Relaxed surfaces of As7Si11 (P2/m)

Miller indices refer to the conventional cell with roughly a = 16.0 Å, b = 3.7 Å, c = 16.0 Å, beta = 107.5°. A slab's termination, or an adsorbate's site, needn't be the most stable one. Unless it was free, the lattice is the bulk crystal's, which may come from another functional.

A (101) slab (28 As and 44 Si atoms), relaxed in r2SCAN:
72
Lattice="3.7236 0 0 0 25.7838 0 0 0 32.5921" pbc="T T F"
As 1.862 24.874 7.229
Si 0 0.552 7.564
As 1.862 4.912 9.295
As 1.862 17.754 9.289
As 0 20.959 9.276
As 0 8.129 9.366
As 1.862 11.313 9.428
As 0 14.532 9.38
Si 1.862 24.294 9.566
Si 0 1.588 9.71
Si 0 3.837 10.336
Si 1.862 19.903 10.334
Si 0 23.112 10.3
Si 1.862 7.031 10.387
Si 0 16.711 10.372
Si 0 10.24 10.483
Si 1.862 13.474 10.451
Si 1.862 0.573 10.636
Si 0 3.773 12.696
Si 1.862 6.965 12.707
Si 0 16.81 12.703
Si 1.862 19.97 12.662
Si 0 23.179 12.673
Si 0 10.164 12.82
Si 1.862 13.486 12.79
Si 1.862 0.566 12.939
Si 1.862 15.699 13.539
Si 0 12.374 13.627
As 0 18.948 13.749
As 1.862 22.102 13.713
As 1.862 2.774 13.828
As 0 5.906 13.76
As 1.862 9.061 13.83
As 0 25.226 13.93
As 1.862 16.126 15.88
Si 0 12.565 15.977
Si 0 14.823 16.615
As 1.862 11.261 16.712
As 0 2.162 18.662
As 0 8.44 18.843
As 1.862 18.327 18.762
As 0 21.482 18.832
As 1.862 24.613 18.764
As 1.862 5.286 18.879
Si 0 15.014 18.965
Si 1.862 11.689 19.053
Si 1.862 1.038 19.653
Si 1.862 13.901 19.803
Si 0 17.224 19.772
Si 0 4.208 19.919
Si 1.862 7.418 19.93
Si 0 10.578 19.889
Si 1.862 20.422 19.885
Si 0 23.614 19.896
Si 1.862 1.031 21.956
Si 1.862 13.914 22.141
Si 0 17.148 22.109
Si 0 10.677 22.22
Si 1.862 20.356 22.205
Si 0 4.275 22.292
Si 1.862 7.485 22.258
Si 0 23.55 22.256
Si 0 0.016 22.882
Si 1.862 3.094 23.026
As 0 12.856 23.212
As 1.862 16.075 23.164
As 0 19.259 23.226
As 0 6.428 23.316
As 1.862 9.634 23.303
As 1.862 22.475 23.297
Si 0 1.052 25.028
As 1.862 2.514 25.363

A (001) slab (14 As and 22 Si atoms), relaxed in r2SCAN with the first 16 atoms held:
36
Lattice="3.7236 0 0 0 15.8011 0 0 0 29.6529" pbc="T T F"
As 1.862 6.465 12.76
Si 1.862 0.969 12.948
Si 0 15.375 12.921
Si 0 4.986 12.999
As 0 9.017 14.635
As 1.862 12.595 14.665
Si 1.862 2.256 14.9
Si 0 3.649 14.914
Si 1.862 7.543 14.883
Si 0 14.076 14.891
Si 1.862 6.2 16.79
Si 0 10.095 16.759
Si 1.862 11.488 16.773
Si 0 15.468 16.783
As 1.862 1.149 17.008
As 0 4.727 17.038
As 0 9.631 6.831
Si 1.862 10.871 7.281
As 0 14.244 7.281
Si 1.862 13.025 8.179
As 1.862 1.395 8.912
Si 0 15.722 9.143
As 1.862 12.737 10.589
As 0 3.885 10.888
Si 0 14.203 10.907
Si 1.862 2.398 11.081
Si 1.862 12.782 18.624
Si 0 8.813 18.717
Si 0 14.143 18.747
As 1.862 7.317 18.93
Si 1.862 11.483 20.524
As 0 10.007 20.835
Si 0 14.443 21.126
Si 0 0.871 21.801
As 1.862 2.16 22.081
As 1.862 13.285 22.14
